Relaxed structures from a DFT study of a free-standing (111) film of 5 cation layers cut from polar orthorhombic (Pca21) ZrO2; polar axis c, with 4 HF taken up on each face per 46 Å² cell

They can include metastable forms, forms that only their symmetry keeps from distorting, and reference structures, such as a clean host or a free molecule. Many lattices were held, and may come from another functional. Learned potentials proposed many of the starting structures, and made any amorphous part.

A film (8 F, 8 H, 40 O and 20 Zr atoms), relaxed in r2SCAN+rVV10:
76
Lattice="7.1749 0 0 3.5716 6.3778 0 0 0 31.8" pbc="T T F"
H 5.131 2.901 6.991
F 3.76 4.444 7.098
H 6.625 2.52 7.226
O 5.714 2.175 7.282
H 8.727 5.823 7.466
H 4.896 6.27 7.618
F 6.35 4.928 7.734
F 8.311 3.174 7.912
O 0.839 0.247 8.383
O 8.841 5.859 8.425
O 3.572 2.513 8.781
Zr 3.489 4.645 9.037
Zr 5.16 1.471 9.432
Zr 1.764 1.774 9.45
Zr 7.183 4.552 9.508
O 6.883 2.467 9.781
O 3.422 0.239 10.069
O 9.109 3.835 10.232
O 5.118 4.469 10.168
F 10.032 6.35 10.556
O 1.572 1.438 11.444
O 4.661 2.027 11.37
O 7.193 4.601 11.73
Zr 3.478 0.438 12.248
Zr 5.376 3.709 12.343
O 3.401 4.517 12.431
Zr 8.86 3.412 12.463
Zr 7.208 0.257 12.621
O 6.965 2.298 13.069
O 5.449 5.797 13.142
O 5.204 0.066 13.196
O 2.906 2.045 13.521
O 8.283 4.065 14.339
O 5.155 3.507 14.401
O 7.231 0.237 14.721
Zr 7.046 2.486 15.24
O 3.391 0.118 15.371
Zr 5.254 5.398 15.446
Zr 8.946 5.73 15.374
Zr 3.581 2.284 15.507
O 5.436 1.443 16.06
O 3.358 4.31 16.056
O 1.587 2.084 16.182
O 6.511 4.066 16.498
O 4.666 6.053 17.324
O 8.742 5.538 17.411
O 3.63 2.241 17.684
Zr 1.792 1.368 18.3
O 6.967 2.117 18.312
Zr 3.445 4.511 18.267
Zr 5.251 1.063 18.469
Zr 7.168 4.265 18.474
O 8.998 3.435 19.034
O 6.888 6.294 18.952
O 5.185 4.047 19.175
O 10.043 6.07 19.547
O 4.534 1.694 20.294
O 1.608 1.155 20.364
O 7.272 4.351 20.673
Zr 3.347 0.079 21.072
Zr 5.342 3.396 21.307
Zr 8.747 3.029 21.416
O 3.297 4.097 21.374
Zr 3.554 6.329 21.6
O 6.821 2.001 21.664
O 5.367 5.447 21.885
F 8.647 6.133 22.123
F 2.815 1.563 22.483
F 8.338 3.594 23.248
O 5.09 3.003 23.403
F 7.132 0.054 23.58
H 5.696 2.403 23.852
H 4.358 3.41 24.048
H 2.484 3.798 24.441
H 3.425 5.004 24.566
O 3.347 4.06 24.809

A film (8 F, 8 H, 40 O and 20 Zr atoms), relaxed in r2SCAN+rVV10:
76
Lattice="7.1749 0 0 3.5716 6.3778 0 0 0 31.9" pbc="T T F"
H 5.112 2.912 7.013
F 3.752 4.448 7.119
H 6.608 2.532 7.243
O 5.696 2.187 7.304
H 8.713 5.835 7.488
H 4.9 6.268 7.648
F 6.344 4.943 7.751
F 8.299 3.184 7.931
O 0.832 0.251 8.403
O 8.83 5.869 8.447
O 3.557 2.52 8.803
Zr 3.475 4.653 9.058
Zr 5.146 1.481 9.455
Zr 1.75 1.782 9.47
Zr 7.17 4.559 9.529
O 6.872 2.474 9.799
O 3.409 0.246 10.092
O 5.106 4.473 10.186
O 9.094 3.844 10.253
F 10.021 6.359 10.576
O 4.649 2.033 11.392
O 1.559 1.446 11.465
O 7.179 4.607 11.752
Zr 3.465 0.444 12.269
Zr 5.362 3.716 12.366
O 3.388 4.524 12.449
Zr 8.847 3.419 12.482
Zr 7.194 0.263 12.643
O 6.951 2.304 13.092
O 5.19 0.07 13.216
O 5.435 5.805 13.162
O 2.895 2.052 13.542
O 5.14 3.517 14.423
O 8.273 4.069 14.36
O 7.215 0.24 14.743
Zr 7.031 2.492 15.259
O 3.376 0.123 15.388
Zr 8.93 5.735 15.396
Zr 3.563 2.291 15.529
Zr 5.238 5.405 15.471
O 5.419 1.452 16.079
O 3.342 4.314 16.086
O 1.571 2.084 16.202
O 6.504 4.073 16.517
O 8.726 5.555 17.434
O 4.657 6.056 17.35
O 3.613 2.239 17.71
Zr 1.771 1.378 18.327
O 6.949 2.119 18.33
Zr 3.431 4.515 18.299
Zr 5.234 1.069 18.481
Zr 7.148 4.268 18.494
O 8.975 3.447 19.028
O 6.868 6.297 18.986
O 5.174 4.04 19.196
O 10.037 6.081 19.569
O 4.549 1.686 20.324
O 1.587 1.193 20.395
O 7.257 4.327 20.707
Zr 3.332 0.082 21.089
Zr 5.326 3.389 21.333
O 3.28 4.086 21.34
Zr 8.74 3.042 21.476
Zr 10.699 6.33 21.617
O 6.799 1.994 21.806
O 5.342 5.457 21.851
F 8.625 6.113 22.142
F 2.829 1.551 22.506
F 8.421 3.592 23.323
O 4.992 3.219 23.45
F 3.537 6.176 23.602
H 4.441 3.867 23.907
H 5.675 2.745 24.109
H 6.818 1.229 24.566
H 7.478 2.622 24.555
O 6.698 2.144 24.887

A film (8 F, 8 H, 40 O and 20 Zr atoms), relaxed in r2SCAN+rVV10:
76
Lattice="7.1749 0 0 3.5716 6.3778 0 0 0 31.9" pbc="T T F"
H 5.13 2.904 6.985
F 3.762 4.447 7.093
H 6.625 2.524 7.218
O 5.713 2.179 7.277
H 8.729 5.828 7.462
H 4.901 6.271 7.616
F 6.355 4.933 7.727
F 8.314 3.177 7.904
O 0.843 0.249 8.379
O 8.843 5.863 8.421
O 3.573 2.517 8.778
Zr 3.49 4.649 9.033
Zr 5.162 1.476 9.428
Zr 1.765 1.778 9.446
Zr 7.184 4.556 9.503
O 6.886 2.471 9.774
O 3.423 0.242 10.065
O 9.109 3.841 10.227
O 5.12 4.471 10.162
F 10.035 6.355 10.551
O 1.573 1.444 11.44
O 4.665 2.029 11.365
O 7.193 4.603 11.727
Zr 3.48 0.44 12.243
Zr 5.376 3.712 12.339
O 3.403 4.52 12.423
Zr 8.861 3.417 12.457
Zr 7.207 0.259 12.619
O 6.967 2.301 13.068
O 5.449 5.803 13.137
O 5.205 0.067 13.189
O 2.912 2.049 13.513
O 8.293 4.065 14.336
O 5.156 3.515 14.397
O 7.228 0.234 14.72
Zr 7.047 2.489 15.236
O 3.393 0.12 15.36
Zr 5.255 5.402 15.444
Zr 8.945 5.731 15.377
Zr 3.578 2.287 15.495
O 5.432 1.453 16.052
O 3.361 4.307 16.063
O 1.589 2.075 16.171
O 6.526 4.072 16.491
O 4.681 6.047 17.324
O 8.746 5.558 17.41
O 3.624 2.236 17.684
Zr 1.785 1.371 18.295
O 6.967 2.112 18.294
Zr 3.451 4.496 18.268
Zr 5.244 1.079 18.452
Zr 7.151 4.263 18.477
O 8.983 3.445 19.002
O 6.895 6.294 18.967
O 5.187 4.034 19.167
O 10.073 6.092 19.523
O 4.578 1.68 20.308
O 1.618 1.179 20.363
O 7.265 4.322 20.702
Zr 3.362 0.076 21.069
O 3.283 4.105 21.277
Zr 5.33 3.374 21.384
Zr 8.761 3.038 21.451
Zr 3.554 6.33 21.507
O 6.843 1.956 21.768
O 5.352 5.471 21.853
F 8.674 6.128 22.118
F 2.871 1.564 22.474
F 4.984 3.227 23.317
F 8.41 3.603 23.286
O 3.609 6.26 23.703
H 4.177 5.628 24.155
H 7.048 0.736 24.277
H 6.02 2.399 24.497
H 7.518 2.621 24.551
O 6.826 2.041 24.915
